Relaxed structures from a DFT study of an O vacancy holding one H in amorphous InGaZnO4 of low density (5.24 g/cm³)

They can include metastable forms and reference structures, such as a clean host or a free molecule. Learned potentials proposed many of the starting structures, and made any amorphous part.

A periodic cell (Ga24HIn24O95Zn24, charge +1), relaxed in r2SCAN:
168
Lattice="13.4297 0 0 0 13.4297 0 0 0 13.4297" pbc="T T T"
In 11.47 0.292 -0.001
In 7.801 5.253 0.045
Zn 4.288 5.985 0.129
O 4.164 2.202 0.207
O 8.886 9.785 0.246
O 5.364 10.171 0.285
O 7.046 1.79 0.471
O 12.556 2.435 0.732
O 11.4 7.947 0.784
O 1.807 13.408 0.848
O 10.008 1.639 0.959
Ga 9.622 11.282 1.134
O 1.809 2.925 1.368
O 8.614 6.493 1.459
In 9.569 8.267 1.633
O 3.516 5.183 1.672
O 5.053 12.882 1.723
O 7.962 3.93 1.775
In 13.253 8.118 1.787
Ga 4.806 10.96 1.776
O 12.402 13.189 1.771
In 0.575 1.216 1.95
Ga 3.545 3.327 2
Ga 6.762 2.636 2.14
O 8.622 12.365 2.196
In 11.27 2.87 2.308
Zn 2.885 12.801 2.343
O 10.687 10.442 2.384
Zn 9.396 0.618 2.53
O 1.733 7.768 2.539
O 3.166 10.899 2.515
Zn 12.396 11.542 2.825
O 5.124 2.895 2.887
Zn 8.892 5.165 2.91
O 6.286 10.728 2.858
O 10.81 4.71 3.023
O 0.049 9.885 3.002
In 6.714 12.809 3.032
O 7.628 1.32 3.14
In 2.378 5.939 3.253
Zn 2.06 9.539 3.32
O 12.016 7.389 3.422
O 2.078 0.702 3.484
O 8.701 8.553 3.499
O 0.37 5.089 3.6
O 13.079 2.211 3.668
O 10.446 1.58 3.803
O 2.781 3.686 3.811
Ga 12.048 5.651 4.012
Zn 9.693 10.228 4.009
Ga 0.993 3.437 4.207
Ga 6.662 9.764 4.338
O 6.216 8.01 4.53
O 12.231 12.591 4.544
O 8.045 5.518 4.634
Ga 11.948 0.954 4.674
Ga 7.955 7.337 4.714
In 12.695 8.769 4.8
H 3.189 12.358 4.834
Zn 4.499 3.154 4.85
Zn 8.005 1.263 5.026
O 3.367 6.442 4.973
O 8.133 10.682 5.139
O 6.58 13.153 5.083
Ga 2.629 0.45 5.21
O 2.939 9.317 5.179
Zn 4.47 8.039 5.361
O 11.022 9.856 5.419
O 6.586 2.535 5.648
O 4.108 1.408 5.681
O 5.514 10.475 5.686
Zn 3.673 11.064 5.673
O 11.799 5.57 5.844
O 0.384 10.233 5.871
O 0.971 3.673 6.015
O 0.539 7.544 6.004
In 7.506 4.259 6.248
Ga 6.847 11.662 6.248
O 8.674 7.916 6.293
In 12.21 11.507 6.324
Ga 5.696 1.004 6.513
O 11.894 1.438 6.452
Ga 1.612 9.014 6.483
O 1.436 0.613 6.574
O 8.736 0.642 6.618
O 4.606 4.293 6.56
Ga 3.508 5.761 6.663
In 0.258 5.568 6.767
In 9.462 9.828 6.906
O 9.364 3.654 6.953
Zn 10.094 1.898 7.118
In 0.22 2.264 7.299
Zn 10.892 4.663 7.333
O 4.525 7.296 7.269
O 10.43 11.632 7.445
O 5.872 12.761 7.429
O 3.102 11.608 7.51
O 7.12 5.621 7.772
O 2.081 5.713 7.819
O 7.821 10.952 7.813
O 12.651 4.057 8.114
In 8.834 6.892 8.073
O 13.072 11.966 8.141
O 2.074 8.898 8.227
In 8.917 12.808 8.237
O 5.653 1.782 8.259
Zn 4.826 3.486 8.263
In 1.522 12.754 8.279
Ga 5.92 6.899 8.352
Ga 4.7 11.709 8.359
O 9.993 8.635 8.557
Zn 12.033 13.428 8.633
O 10.385 0.838 8.91
Zn 1.338 7.237 8.897
O 5.278 10.047 8.858
O 0.237 1.127 9.019
O 12.962 6.687 9.024
O 10.184 5.719 9.147
O 7.321 7.964 9.076
In 3.731 8.769 9.466
Ga 5.904 0.733 9.744
In 11.307 7.712 9.736
In 7.24 10.002 9.651
O 7.559 13.301 9.774
O 4.66 12.733 9.883
O 4.473 4.105 9.961
In 12.581 4.855 10.043
O 5.081 7.035 10.022
O 1.794 12.644 10.371
Zn 3.595 5.723 10.459
O 2.426 7.3 10.484
Zn 10.528 1.7 10.59
O 10.993 3.599 10.797
O 8.768 11.042 10.767
Zn 0.661 0.815 10.885
Zn 6.864 7.222 10.995
Ga 9.77 5.072 11.103
Ga 3.371 12.046 11.069
O 3.554 10.163 11.171
O 5.792 1.588 11.359
O 11.361 6.24 11.445
O 11.45 8.976 11.401
Ga 8.312 12.781 11.403
O 12.214 1.063 11.643
O 8.379 6.243 11.574
O 6.439 9.111 11.552
O 0.08 4.317 11.786
O 9.25 0.904 11.856
O 1.864 1.885 11.915
In 4.899 3.409 11.905
Zn 10.174 10.289 11.908
O 3.208 4.871 12.231
Zn 12.231 2.988 12.341
Zn 2.007 7.589 12.343
Ga 4.678 9.231 12.336
O 8.986 3.833 12.457
Ga 12.003 7.611 12.546
O 3.87 12.938 12.571
O 7.12 12.327 12.7
In 1.661 3.733 12.903
O 5.858 5.047 12.856
O 3.813 7.764 12.959
Zn 7.171 10.383 12.99
O 10.441 11.933 13.047
Ga 2.825 0.939 13.135
Ga 8.694 2.154 13.148
O 0.333 7.64 13.139
In 5.693 0.366 13.185

A periodic cell (Ga24HIn24O95Zn24, charge +1), relaxed in HSE06:
168
Lattice="13.4297 0 0 0 13.4297 0 0 0 13.4297" pbc="T T T"
In 11.494 0.284 0.016
In 7.781 5.225 0.03
Zn 4.278 5.985 0.138
O 4.185 2.195 0.176
O 8.882 9.801 0.264
O 5.383 10.149 0.305
O 7.059 1.771 0.478
O 12.573 2.452 0.753
O 11.377 7.953 0.797
O 1.819 13.427 0.846
O 10.031 1.647 0.935
Ga 9.631 11.289 1.149
O 1.838 2.918 1.333
O 8.588 6.475 1.421
In 9.52 8.243 1.585
O 3.512 5.198 1.695
O 5.076 12.876 1.716
O 7.938 3.929 1.767
In 13.233 8.139 1.792
Ga 4.823 10.965 1.778
O 12.442 13.2 1.766
In 0.595 1.23 1.95
Ga 3.538 3.349 2.012
Ga 6.753 2.631 2.136
O 8.601 12.4 2.144
In 11.29 2.868 2.312
Zn 2.868 12.781 2.339
O 10.692 10.497 2.412
Zn 9.375 0.653 2.505
O 1.712 7.763 2.523
O 3.179 10.889 2.501
Zn 12.396 11.558 2.842
O 5.118 2.905 2.877
Zn 8.886 5.16 2.891
O 6.281 10.736 2.883
O 10.815 4.702 3.019
O 0.047 9.88 3.013
In 6.724 12.811 3.028
O 7.616 1.328 3.15
In 2.35 5.947 3.243
Zn 2.062 9.533 3.302
O 12.053 7.383 3.435
O 2.061 0.671 3.493
O 8.762 8.496 3.484
O 0.37 5.082 3.602
O 13.095 2.207 3.671
O 10.475 1.57 3.775
O 2.763 3.671 3.806
Ga 12.048 5.646 4.01
Zn 9.707 10.168 4.019
Ga 0.986 3.439 4.223
Ga 6.636 9.777 4.364
O 6.232 8.017 4.517
O 8.053 5.519 4.632
O 12.244 12.594 4.573
Ga 11.959 0.954 4.674
Ga 7.968 7.339 4.715
In 12.703 8.76 4.81
H 3.159 12.337 4.832
Zn 4.477 3.15 4.851
Zn 7.989 1.257 5.041
O 3.346 6.419 4.957
O 8.133 10.649 5.145
O 6.602 13.14 5.076
Ga 2.627 0.441 5.213
O 2.937 9.3 5.176
Zn 4.467 8 5.331
O 11.032 9.833 5.441
O 4.129 1.38 5.638
O 6.606 2.54 5.695
O 5.513 10.485 5.708
Zn 3.663 11.046 5.689
O 11.813 5.559 5.841
O 0.379 10.213 5.885
O 0.963 3.673 6.026
O 0.531 7.538 6.022
In 7.551 4.261 6.247
Ga 6.86 11.663 6.249
O 8.681 7.913 6.298
In 12.209 11.485 6.328
O 11.913 1.461 6.444
Ga 5.688 1.009 6.522
Ga 1.616 8.998 6.483
O 1.476 0.641 6.605
O 8.778 0.615 6.601
O 4.545 4.262 6.567
Ga 3.493 5.751 6.652
In 0.259 5.562 6.767
In 9.467 9.82 6.917
O 9.387 3.651 6.96
Zn 10.106 1.889 7.123
O 4.545 7.26 7.224
In 0.224 2.269 7.309
Zn 10.909 4.671 7.346
O 5.875 12.763 7.416
O 3.106 11.623 7.518
O 10.439 11.611 7.458
O 7.13 5.629 7.751
O 2.069 5.726 7.81
O 7.83 10.956 7.815
O 12.668 4.074 8.135
In 8.829 6.902 8.079
O 13.085 11.977 8.119
O 2.103 8.886 8.219
In 8.933 12.805 8.225
O 5.605 1.768 8.264
Zn 4.78 3.471 8.273
Ga 5.919 6.898 8.33
In 1.526 12.757 8.277
Ga 4.707 11.72 8.355
Zn 12.044 -0.001 8.633
O 9.997 8.625 8.557
O 10.391 0.826 8.917
Zn 1.34 7.24 8.905
O 5.269 10.059 8.873
O 0.235 1.131 9.019
O 10.177 5.737 9.146
O 12.961 6.702 9.08
O 7.312 7.97 9.065
In 3.725 8.786 9.491
In 7.229 10.002 9.642
Ga 5.901 0.736 9.745
In 11.299 7.714 9.747
O 7.56 13.313 9.741
O 4.663 12.734 9.882
O 4.462 4.11 9.973
O 5.071 7.049 9.989
In 12.571 4.866 10.059
O 1.8 12.639 10.359
Zn 3.601 5.739 10.482
O 2.427 7.323 10.495
Zn 10.524 1.698 10.598
O 10.987 3.61 10.8
O 8.742 11.044 10.772
Zn 0.661 0.812 10.884
Zn 6.86 7.233 10.979
Ga 9.763 5.077 11.107
Ga 3.374 12.052 11.067
O 3.561 10.169 11.189
O 5.804 1.597 11.352
O 11.432 8.982 11.4
Ga 8.28 12.794 11.375
O 11.341 6.254 11.46
O 6.43 9.114 11.545
O 8.351 6.217 11.561
O 12.207 1.069 11.667
O 9.227 0.898 11.841
O 0.077 4.314 11.787
O 1.866 1.881 11.91
In 4.899 3.409 11.898
Zn 10.186 10.331 11.9
O 3.203 4.867 12.242
Zn 1.99 7.639 12.348
Zn 12.224 2.994 12.357
Ga 4.683 9.234 12.355
O 8.974 3.823 12.452
Ga 11.983 7.631 12.557
O 3.873 12.949 12.561
O 7.087 12.334 12.659
In 1.664 3.722 12.877
O 5.843 5.037 12.856
O 3.806 7.771 12.961
Zn 7.173 10.397 12.972
Ga 2.835 0.95 13.133
Ga 8.696 2.143 13.14
O 0.309 7.692 13.146
O 10.476 11.931 13.072
In 5.691 0.377 13.179

A periodic cell (Ga24HIn24O95Zn24, net moment 1 μB), relaxed in r2SCAN:
168
Lattice="13.4297 0 0 0 13.4297 0 0 0 13.4297" pbc="T T T"
In 7.832 5.23 0.013
Zn 4.305 5.97 0.072
O 4.139 2.198 0.205
O 8.906 9.775 0.23
O 7.021 1.877 0.332
O 5.336 10.22 0.255
O 12.495 2.444 0.756
O 11.406 7.854 0.783
O 9.975 1.585 0.959
Ga 9.705 11.241 1.133
O 1.84 13.425 1.142
O 1.816 2.922 1.445
O 8.559 6.504 1.44
O 3.499 5.172 1.586
In 9.58 8.244 1.61
O 5.203 12.94 1.617
O 8.063 3.893 1.737
Ga 4.751 11.122 1.692
In 13.264 8.032 1.781
O 12.359 13.186 1.778
In 0.484 1.281 2.044
Ga 3.591 3.343 2.002
Ga 6.807 2.625 2.055
In 11.142 2.843 2.332
O 8.679 12.245 2.257
O 10.765 10.391 2.372
O 3.16 10.736 2.444
Zn 9.394 0.53 2.5
O 1.759 7.646 2.478
Zn 1.962 12.179 2.562
O 5.199 2.927 2.822
O 6.221 10.757 2.797
Zn 8.876 5.194 2.901
Zn 12.497 11.547 2.906
O 7.619 1.282 3.029
O 10.785 4.707 3.026
O 0.066 9.762 3.006
In 6.737 12.802 3.02
In 2.414 5.862 3.268
Zn 2.086 9.354 3.321
O 12.103 7.263 3.426
O 8.735 8.541 3.473
H 0.8 12.228 3.596
O 12.769 2.231 3.655
O 0.455 4.904 3.663
O 2.961 3.826 3.841
O 1.768 1.402 3.879
O 10.171 1.567 3.941
Ga 12.136 5.512 3.992
Zn 9.68 10.256 3.965
Ga 1.189 3.199 4.221
Ga 6.581 9.814 4.278
O 6.189 8.06 4.516
O 8.004 5.558 4.604
O 11.953 12.603 4.572
Ga 11.777 0.988 4.721
Ga 7.927 7.38 4.688
Zn 4.635 3.158 4.798
In 12.66 8.696 4.804
Zn 8.215 1.348 4.922
O 3.375 6.541 4.974
O 8.086 10.647 5.102
O 6.717 13.177 5.072
O 2.908 9.409 5.162
Ga 2.647 0.55 5.255
Zn 4.451 8.147 5.383
O 10.985 9.81 5.394
O 6.688 2.568 5.533
Zn 3.565 11.256 5.509
O 4.238 1.387 5.606
O 5.417 10.582 5.588
O 11.875 5.524 5.828
O 0.307 10.205 5.874
O 1.055 3.576 6.019
O 0.571 7.534 6.01
In 7.508 4.303 6.232
Ga 6.829 11.659 6.213
O 8.615 7.91 6.295
In 12.145 11.48 6.306
Ga 5.867 1.015 6.435
O 11.835 1.445 6.516
O 4.743 4.341 6.523
Ga 1.597 9.051 6.471
Ga 3.605 5.788 6.618
O 1.534 0.655 6.708
O 8.582 0.776 6.713
In 0.375 5.493 6.652
In 9.422 9.809 6.874
O 9.386 3.733 6.956
Zn 10.023 1.95 7.21
In 0.214 2.245 7.324
Zn 10.967 4.671 7.332
O 4.574 7.341 7.269
O 3.061 11.622 7.402
O 10.363 11.634 7.399
O 5.861 12.762 7.396
O 7.148 5.629 7.801
O 2.162 5.696 7.762
O 7.787 10.934 7.778
O 12.727 4.08 8.11
In 8.869 6.886 8.067
O 13.03 11.979 8.104
O 5.744 1.797 8.191
Zn 4.911 3.499 8.225
O 2.086 8.908 8.207
In 8.871 12.814 8.204
Ga 4.655 11.708 8.274
In 1.495 12.723 8.297
Ga 5.967 6.933 8.352
O 10.08 8.603 8.473
Zn 12.001 0.022 8.595
Zn 1.381 7.207 8.817
O 5.256 10.066 8.826
O 10.342 0.826 8.926
O 0.184 1.126 9.067
O 10.219 5.727 9.15
O 13.02 6.694 9.093
O 7.369 7.999 9.078
In 3.742 8.755 9.451
In 7.212 10.041 9.645
Ga 5.877 0.709 9.667
In 11.343 7.701 9.724
O 4.581 12.745 9.806
O 7.512 13.246 9.758
O 4.522 4.088 9.927
O 5.121 7.042 10.017
In 12.665 4.848 10.055
Zn 3.637 5.702 10.423
O 2.453 7.266 10.437
O 1.756 12.596 10.377
Zn 10.572 1.705 10.588
O 8.795 11.048 10.716
O 11.056 3.598 10.774
Zn 0.658 0.79 10.91
Zn 6.912 7.25 10.99
Ga 9.823 5.074 11.08
O 3.556 10.16 11.147
Ga 3.359 12.048 11.057
O 5.725 1.54 11.295
O 11.401 6.217 11.447
O 11.434 8.962 11.398
Ga 8.328 12.776 11.371
O 6.454 9.132 11.548
O 8.41 6.236 11.555
O 12.206 1.059 11.652
O 9.252 0.906 11.817
O 0.16 4.269 11.789
In 4.918 3.379 11.888
Zn 10.158 10.282 11.888
O 1.774 1.743 12.118
O 3.232 4.816 12.179
Zn 2.017 7.571 12.294
Ga 4.684 9.242 12.324
Zn 12.27 2.988 12.357
O 9.052 3.833 12.428
Ga 12.015 7.602 12.534
O 3.827 12.888 12.603
O 7.147 12.325 12.671
O 5.884 5.012 12.837
O 3.831 7.748 12.901
In 1.723 3.678 12.95
Zn 7.167 10.395 13.036
O 10.455 11.923 13.027
In 5.704 0.357 13.131
Ga 8.715 2.156 13.107
O 0.349 7.654 13.106
Ga 2.828 0.855 13.325
In 11.478 0.288 13.428

A periodic cell (Ga24HIn24O95Zn24, net moment 1 μB), relaxed in HSE06:
168
Lattice="13.4297 0 0 0 13.4297 0 0 0 13.4297" pbc="T T T"
In 11.492 0.284 0.013
Zn 4.297 5.971 0.082
O 4.163 2.19 0.175
O 8.905 9.788 0.247
O 5.363 10.19 0.275
O 7.037 1.843 0.352
O 12.512 2.472 0.777
O 11.385 7.88 0.794
O 9.998 1.604 0.944
O 1.838 0.03 1.118
Ga 9.706 11.25 1.148
O 1.841 2.925 1.408
O 8.536 6.484 1.403
O 3.517 5.191 1.616
In 9.531 8.219 1.565
O 5.219 12.922 1.607
O 8.017 3.9 1.729
Ga 4.766 11.109 1.694
In 13.247 8.04 1.789
O 12.392 13.21 1.773
In 0.499 1.302 2.041
Ga 3.583 3.367 2.014
Ga 6.788 2.618 2.055
O 8.639 12.294 2.18
In 11.166 2.836 2.344
O 10.767 10.463 2.407
O 3.155 10.717 2.388
Zn 9.367 0.566 2.475
O 1.735 7.634 2.474
Zn 1.966 12.169 2.489
O 5.183 2.923 2.82
O 6.207 10.767 2.832
Zn 8.868 5.184 2.881
Zn 12.494 11.568 2.918
O 7.603 1.292 3.047
O 10.785 4.694 3.023
O 0.06 9.75 3.015
In 6.736 12.806 3.016
In 2.391 5.862 3.264
Zn 2.088 9.351 3.299
O 12.124 7.257 3.436
O 8.786 8.489 3.46
H 0.833 12.213 3.578
O 12.78 2.23 3.659
O 0.447 4.897 3.662
O 2.938 3.827 3.836
O 1.758 1.407 3.886
O 10.194 1.555 3.922
Ga 12.131 5.508 3.99
Zn 9.703 10.19 3.984
Ga 1.175 3.2 4.232
Ga 6.57 9.819 4.304
O 6.213 8.06 4.508
O 8.021 5.554 4.607
O 11.99 12.608 4.606
Ga 11.789 0.986 4.725
Ga 7.947 7.375 4.693
Zn 4.615 3.162 4.804
In 12.673 8.688 4.807
Zn 8.203 1.331 4.932
O 3.355 6.519 4.963
O 8.093 10.623 5.106
O 6.726 13.168 5.069
O 2.913 9.389 5.153
Ga 2.638 0.567 5.262
Zn 4.455 8.104 5.355
O 11.002 9.784 5.422
Zn 3.569 11.225 5.537
O 4.248 1.373 5.578
O 6.705 2.57 5.576
O 5.43 10.578 5.615
O 11.884 5.513 5.826
O 0.31 10.183 5.886
O 1.041 3.577 6.026
O 0.561 7.525 6.021
In 7.56 4.296 6.231
Ga 6.845 11.659 6.214
O 8.642 7.905 6.297
In 12.157 11.459 6.313
Ga 5.851 1.012 6.436
O 11.859 1.464 6.514
O 4.681 4.315 6.534
Ga 1.604 9.03 6.465
In 0.372 5.487 6.646
Ga 3.583 5.778 6.613
O 1.572 0.693 6.745
O 8.64 0.736 6.694
In 9.436 9.801 6.891
O 9.408 3.724 6.975
Zn 10.042 1.937 7.216
O 4.587 7.309 7.229
In 0.219 2.256 7.339
Zn 10.98 4.68 7.344
O 3.072 11.634 7.42
O 10.385 11.608 7.422
O 5.868 12.759 7.386
O 7.156 5.636 7.77
O 2.14 5.708 7.755
O 7.802 10.937 7.781
O 12.74 4.098 8.131
In 8.859 6.895 8.075
O 13.054 11.99 8.084
O 5.712 1.781 8.191
Zn 4.862 3.473 8.231
O 2.114 8.893 8.195
In 8.896 12.805 8.198
Ga 5.96 6.924 8.329
Ga 4.668 11.715 8.278
In 1.506 12.732 8.294
O 10.063 8.601 8.498
Zn 12.018 0.022 8.591
Zn 1.374 7.212 8.829
O 5.253 10.072 8.844
O 10.354 0.811 8.936
O 0.181 1.135 9.068
O 7.353 7.997 9.064
O 10.21 5.746 9.151
O 13.014 6.715 9.158
In 3.736 8.77 9.47
In 7.209 10.032 9.635
Ga 5.882 0.714 9.67
In 11.329 7.705 9.739
O 7.525 13.267 9.727
O 4.596 12.744 9.81
O 4.491 4.082 9.933
O 5.107 7.046 9.985
In 12.646 4.861 10.071
Zn 3.632 5.713 10.441
O 2.452 7.291 10.447
O 1.767 12.6 10.364
Zn 10.568 1.701 10.598
O 8.772 11.05 10.722
O 11.041 3.611 10.78
Zn 0.658 0.792 10.909
Zn 6.896 7.252 10.974
Ga 9.81 5.08 11.087
Ga 3.365 12.055 11.055
O 3.564 10.167 11.161
O 5.741 1.551 11.292
Ga 8.299 12.789 11.345
O 11.426 8.969 11.398
O 8.378 6.212 11.544
O 11.372 6.233 11.467
O 6.447 9.13 11.536
O 12.202 1.069 11.679
O 9.238 0.897 11.815
O 0.146 4.273 11.79
In 4.903 3.377 11.876
Zn 10.177 10.323 11.88
O 1.79 1.758 12.091
O 3.221 4.817 12.192
Zn 2.001 7.612 12.301
Ga 4.688 9.244 12.338
Zn 12.255 3 12.375
O 9.033 3.824 12.426
Ga 11.998 7.621 12.546
O 7.107 12.328 12.621
O 3.826 12.902 12.593
O 5.866 5.003 12.822
In 1.712 3.675 12.924
O 3.825 7.754 12.9
Zn 7.174 10.406 13.011
In 5.698 0.365 13.128
Ga 8.714 2.147 13.105
O 0.327 7.685 13.117
O 10.49 11.919 13.052
Ga 2.835 0.876 13.306
In 7.804 5.205 13.426

A periodic cell (Ga24HIn24O95Zn24, charge -1), relaxed in r2SCAN:
168
Lattice="13.4297 0 0 0 13.4297 0 0 0 13.4297" pbc="T T T"
In 11.518 0.254 0.018
In 7.839 5.226 0.02
O 4.15 2.171 0.145
Zn 4.309 5.964 0.062
O 8.872 9.754 0.144
O 5.321 10.202 0.225
O 7.026 1.871 0.321
O 12.536 2.428 0.755
O 11.385 7.733 0.782
O 10 1.569 0.945
Ga 9.683 11.188 1.113
O 2.065 0.031 1.421
O 8.57 6.499 1.447
O 1.847 2.986 1.478
O 3.56 5.245 1.639
In 9.565 8.261 1.624
O 5.232 12.914 1.59
O 8.048 3.889 1.745
Ga 4.746 11.098 1.671
In 13.216 8.053 1.781
O 12.457 13.18 1.766
Ga 6.797 2.611 2.046
In 0.558 1.287 2.087
Ga 3.59 3.422 2.06
In 11.174 2.839 2.317
O 10.599 10.129 2.291
O 8.722 12.228 2.265
O 3.157 10.737 2.413
Zn 9.404 0.528 2.495
O 1.715 7.684 2.476
O 5.19 2.913 2.821
O 6.244 10.728 2.754
Zn 8.885 5.186 2.905
O 7.615 1.26 3.007
O 10.794 4.698 3.03
O 0.021 9.779 3.016
Zn 12.837 11.684 2.996
Zn 2.388 12.398 3.04
In 6.751 12.767 3.007
In 2.424 5.941 3.297
Zn 2.057 9.413 3.29
O 12.081 7.272 3.443
O 8.573 8.535 3.471
O 12.763 2.233 3.649
H 0.878 12.256 3.605
O 0.467 4.932 3.67
O 1.779 1.488 3.936
O 10.165 1.581 3.929
O 2.991 3.918 3.881
Zn 9.638 10.215 3.948
Ga 12.14 5.518 3.995
Ga 6.597 9.771 4.235
Ga 1.228 3.253 4.256
O 7.983 5.531 4.603
O 6.125 8.044 4.561
O 11.919 12.622 4.568
Ga 11.772 1.01 4.72
Ga 7.852 7.347 4.7
Zn 4.627 3.183 4.826
In 12.635 8.716 4.811
Zn 8.2 1.339 4.903
O 3.357 6.64 5.01
O 8.063 10.651 5.094
O 6.69 13.176 5.055
Ga 2.717 0.458 5.21
O 2.858 9.503 5.152
Zn 4.409 8.294 5.445
O 10.94 9.813 5.377
Zn 3.526 11.427 5.361
O 6.694 2.564 5.525
O 5.376 10.566 5.53
O 4.206 1.476 5.676
O 11.871 5.533 5.832
O 0.251 10.237 5.885
O 1.068 3.64 6.042
O 0.553 7.578 6.031
In 7.493 4.294 6.242
Ga 6.775 11.637 6.182
O 8.579 7.884 6.293
In 12.094 11.503 6.308
Ga 5.83 1.017 6.415
O 11.853 1.472 6.516
O 4.768 4.408 6.537
Ga 1.581 9.123 6.469
Ga 3.609 5.846 6.625
O 1.579 0.672 6.692
O 8.633 0.752 6.667
In 0.365 5.538 6.678
In 9.386 9.788 6.858
O 9.377 3.734 6.968
Zn 10.03 1.952 7.202
In 0.267 2.244 7.301
Zn 10.976 4.645 7.319
O 4.561 7.402 7.323
O 3.035 11.574 7.379
O 10.341 11.587 7.426
O 5.83 12.758 7.373
O 7.145 5.622 7.812
O 2.17 5.725 7.774
O 7.755 10.926 7.754
O 12.724 4.069 8.102
In 8.874 6.864 8.06
O 13.014 12.03 8.085
O 5.766 1.806 8.178
Zn 4.898 3.494 8.209
O 2.054 8.929 8.211
Ga 4.62 11.69 8.237
In 8.863 12.802 8.174
In 1.504 12.723 8.252
Ga 5.975 6.933 8.361
O 10.108 8.566 8.427
Zn 12.022 0.087 8.598
Zn 1.366 7.231 8.819
O 5.25 10.06 8.806
O 10.33 0.826 8.915
O 0.203 1.167 9.079
O 13.017 6.67 9.08
O 7.385 7.995 9.08
O 10.211 5.71 9.165
In 3.744 8.734 9.405
Ga 5.868 0.693 9.636
In 7.197 10.044 9.627
In 11.336 7.671 9.72
O 7.503 13.231 9.721
O 4.573 12.732 9.78
O 4.486 4.056 9.921
In 12.673 4.814 10.048
O 5.134 7.013 10.028
O 1.751 12.583 10.344
Zn 3.63 5.687 10.427
O 2.456 7.258 10.429
Zn 10.562 1.684 10.591
O 8.794 11.048 10.687
O 11.061 3.572 10.782
Zn 0.661 0.75 10.91
Zn 6.925 7.243 10.992
Ga 3.35 12.035 11.034
Ga 9.834 5.054 11.087
O 3.542 10.144 11.114
O 5.745 1.525 11.265
Ga 8.31 12.77 11.337
O 11.429 6.179 11.442
O 11.401 8.928 11.395
O 6.438 9.125 11.516
O 12.189 1.014 11.644
O 8.424 6.228 11.562
O 0.209 4.184 11.739
O 9.229 0.894 11.8
In 4.935 3.362 11.878
Zn 10.123 10.256 11.884
O 3.236 4.788 12.192
O 1.668 1.607 12.279
Zn 12.3 2.938 12.345
Zn 2.007 7.589 12.283
Ga 4.667 9.23 12.29
O 9.055 3.822 12.436
Ga 12.006 7.576 12.533
O 7.132 12.32 12.637
O 3.819 12.853 12.592
O 5.894 5.007 12.822
In 1.75 3.602 12.941
O 3.824 7.736 12.881
Zn 7.141 10.39 13.003
O 10.483 11.895 13.047
In 5.697 0.357 13.106
Ga 8.725 2.138 13.103
O 0.341 7.693 13.092
Ga 2.853 0.784 13.419
